Relaxed structures: P42/mnm GeO2(100) on I-42d CdSnP2(110)

4 cells of GeO2(100) on 1 of CdSnP2(110), with [012] along [1-11]; the film is strained by +0.5% and −5.0% in the plane and +2.5% along its normal. The learned potential PET-MAD placed the film on the substrate, for up to three pairs of terminations. DFT then relaxed up to 6 Å on each side of the interface, with the rest of the substrate held and the rest of the film rigid, and the same atoms of each slab alone.

The interface (11 Cd, 32 Ge, 64 O, 22 P and 11 Sn atoms), relaxed in r2SCAN+rVV10:
140
Lattice="7.1345 0 0 -2.2365 6.7749 0 0 0 53.76" pbc="T T F"
P 2.388 6.079 6.55
P -0.136 2.598 6.823
Sn 6.722 0.167 7.347
Cd 2.161 3.69 7.324
Cd 1.385 6.757 8.86
Sn 5.981 3.425 8.976
P -1.054 5.945 8.972
P 3.621 2.551 9.058
Cd 7.121 0.014 11.119
P 0.04 2.584 11.053
Sn 2.427 3.386 11.108
P 2.462 5.911 11.086
P 3.601 2.514 13.144
Sn 3.567 0 13.177
Cd -1.118 3.388 13.177
P -1.046 5.955 13.21
P 2.521 5.955 15.234
Sn 0 0 15.267
P 0.034 2.514 15.3
Cd 2.449 3.388 15.267
P -1.084 5.902 17.324
Cd 3.567 0 17.357
P 3.64 2.567 17.39
Sn -1.118 3.388 17.357
Cd 0 0 19.447
P 0.072 2.567 19.414
Sn 2.449 3.388 19.447
P 2.483 5.902 19.48
Sn 3.567 0 21.537
P 3.601 2.514 21.504
Cd -1.118 3.388 21.537
P -1.046 5.955 21.57
Sn 7.116 0.017 23.59
Cd 2.431 3.415 23.594
P 0.025 2.528 23.667
P 2.492 5.985 23.657
P -1.041 5.869 25.578
P 3.636 2.551 25.706
Sn 5.991 3.378 25.741
Cd 3.536 0.024 25.862
Cd 6.973 0.068 27.391
Sn 2.274 3.621 27.475
P 0.034 2.608 27.792
P 2.444 6.007 28.013
O 0.08 0.21 29.631
O 4.835 1.984 29.56
O 2.55 3.448 29.574
O 0.011 5.351 29.599
Ge 1.738 5.156 30.269
Ge 6.439 1.696 30.415
Ge 4.092 3.296 30.55
Ge -0.633 6.701 30.566
O 1.076 1.648 31.213
O 5.86 3.34 31.23
O 3.525 4.994 31.15
O 1.148 6.762 31.201
O 5.771 0.744 31.887
O 1.106 4.168 31.859
O 3.436 2.454 31.983
O -1.265 5.843 32.002
Ge 4.063 0.847 32.715
Ge 1.714 2.582 32.697
Ge -0.592 4.25 32.704
Ge 4.15 5.923 32.7
O 2.364 0.984 33.509
O 0.038 2.693 33.51
O 4.815 4.361 33.506
O 2.477 6.06 33.503
O -0.035 0.142 34.148
O 4.771 1.82 34.154
O 2.419 3.531 34.153
O 0.087 5.216 34.155
Ge 1.663 0.006 34.955
Ge 6.455 1.7 34.955
Ge 4.113 3.394 34.955
Ge 1.77 5.087 34.955
O 0.998 1.556 35.785
O 5.79 3.25 35.785
O 3.447 4.943 35.785
O 1.104 6.637 35.785
O 5.737 0.709 36.381
O 3.394 2.403 36.381
O 1.052 4.097 36.381
O -1.291 5.79 36.381
Ge 4.06 0.852 37.211
Ge 1.717 2.546 37.211
Ge -0.626 4.24 37.211
Ge 4.166 5.934 37.211
O 2.382 0.997 38.041
O 0.039 2.691 38.041
O 4.831 4.384 38.041
O 2.488 6.078 38.041
O -0.014 0.15 38.636
O 4.777 1.844 38.636
O 2.435 3.537 38.636
O 0.092 5.231 38.636
Ge 1.663 0.006 39.466
Ge 6.455 1.7 39.466
Ge 4.113 3.394 39.466
Ge 1.77 5.087 39.466
O 0.998 1.556 40.296
O 5.79 3.25 40.296
O 3.447 4.943 40.296
O 1.104 6.637 40.296
O 5.737 0.709 40.891
O 3.394 2.403 40.891
O 1.052 4.097 40.891
O -1.291 5.79 40.891
Ge 4.06 0.852 41.721
Ge 1.717 2.546 41.721
Ge -0.626 4.24 41.721
Ge 4.166 5.934 41.721
O 2.376 0.991 42.539
O 0.033 2.685 42.539
O 4.825 4.379 42.539
O 2.483 6.073 42.539
O -0.018 0.147 43.162
O 4.774 1.841 43.162
O 2.431 3.535 43.162
O 0.088 5.228 43.162
Ge 1.666 0.008 43.974
Ge 6.458 1.702 43.974
Ge 4.115 3.396 43.974
Ge 1.772 5.09 43.974
O 1.042 1.613 44.756
O 5.834 3.307 44.756
O 3.491 5 44.756
O 1.149 6.694 44.756
O 5.82 0.817 45.477
O 3.477 2.511 45.477
O 1.134 4.205 45.477
O -1.208 5.899 45.477
Ge 4.017 0.792 46.231
Ge 1.675 2.486 46.231
Ge -0.668 4.18 46.231
Ge 4.124 5.874 46.231
O 2.525 1.196 47.192
O 0.183 2.89 47.192
O 4.974 4.583 47.192
O 2.632 6.277 47.192

The strained slab of P42/mnm GeO2(100) alone (32 Ge and 64 O atoms), relaxed in r2SCAN+rVV10:
96
Lattice="7.1345 0 0 -2.2365 6.7749 0 0 0 30.72" pbc="T T F"
O 0.113 0.324 6.517
O 4.905 2.018 6.517
O 2.562 3.713 6.516
O 0.22 5.407 6.516
Ge 6.4 1.619 7.47
Ge 4.057 3.313 7.47
Ge 1.715 5.008 7.47
Ge -0.628 6.701 7.47
O 1.069 1.649 8.225
O 5.861 3.341 8.226
O 3.518 5.035 8.226
O 1.175 6.729 8.227
O 5.771 0.751 8.945
O 3.429 2.444 8.945
O 1.086 4.139 8.945
O -1.257 5.832 8.945
Ge 4.052 0.839 9.724
Ge 1.709 2.534 9.723
Ge -0.633 4.227 9.723
Ge 4.158 5.921 9.723
O 2.368 0.978 10.539
O 0.025 2.671 10.538
O 4.817 4.365 10.539
O 2.474 6.058 10.538
O -0.03 0.127 11.163
O 4.761 1.821 11.164
O 2.419 3.515 11.163
O 0.076 5.209 11.163
Ge 6.447 1.685 11.976
Ge 4.104 3.379 11.976
Ge 1.762 5.073 11.976
Ge -0.581 6.766 11.976
O 0.99 1.541 12.807
O 5.782 3.235 12.807
O 3.439 4.929 12.807
O 1.096 6.622 12.807
O 5.729 0.694 13.402
O 3.386 2.388 13.402
O 1.044 4.082 13.402
O -1.299 5.776 13.402
Ge 4.052 0.838 14.232
Ge 1.709 2.531 14.232
Ge -0.634 4.225 14.232
Ge 4.158 5.919 14.232
O 2.374 0.982 15.062
O 0.031 2.676 15.062
O 4.823 4.37 15.062
O 2.48 6.063 15.062
O -0.022 0.135 15.658
O 4.769 1.829 15.658
O 2.427 3.523 15.658
O 0.084 5.216 15.658
Ge 6.447 1.685 16.487
Ge 4.104 3.379 16.487
Ge 1.762 5.073 16.487
Ge -0.581 6.766 16.487
O 0.99 1.541 17.317
O 5.782 3.235 17.317
O 3.439 4.929 17.317
O 1.096 6.622 17.317
O 5.729 0.694 17.913
O 3.386 2.388 17.913
O 1.044 4.082 17.913
O -1.299 5.776 17.913
Ge 4.052 0.838 18.742
Ge 1.709 2.531 18.742
Ge -0.634 4.225 18.742
Ge 4.158 5.919 18.742
O 2.368 0.977 19.56
O 0.025 2.671 19.56
O 4.817 4.364 19.56
O 2.474 6.058 19.56
O -0.026 0.133 20.184
O 4.765 1.826 20.184
O 2.423 3.52 20.184
O 0.08 5.214 20.184
Ge 6.45 1.687 20.995
Ge 4.107 3.381 20.995
Ge 1.764 5.075 20.995
Ge -0.579 6.769 20.995
O 1.034 1.598 21.777
O 5.826 3.292 21.777
O 3.483 4.986 21.777
O 1.14 6.679 21.777
O 5.812 0.803 22.498
O 3.469 2.496 22.498
O 1.126 4.19 22.498
O -1.217 5.884 22.498
Ge 4.009 0.778 23.252
Ge 1.667 2.471 23.252
Ge -0.676 4.165 23.252
Ge 4.116 5.859 23.252
O 2.517 1.181 24.213
O 0.175 2.875 24.213
O 4.966 4.569 24.213
O 2.624 6.263 24.213
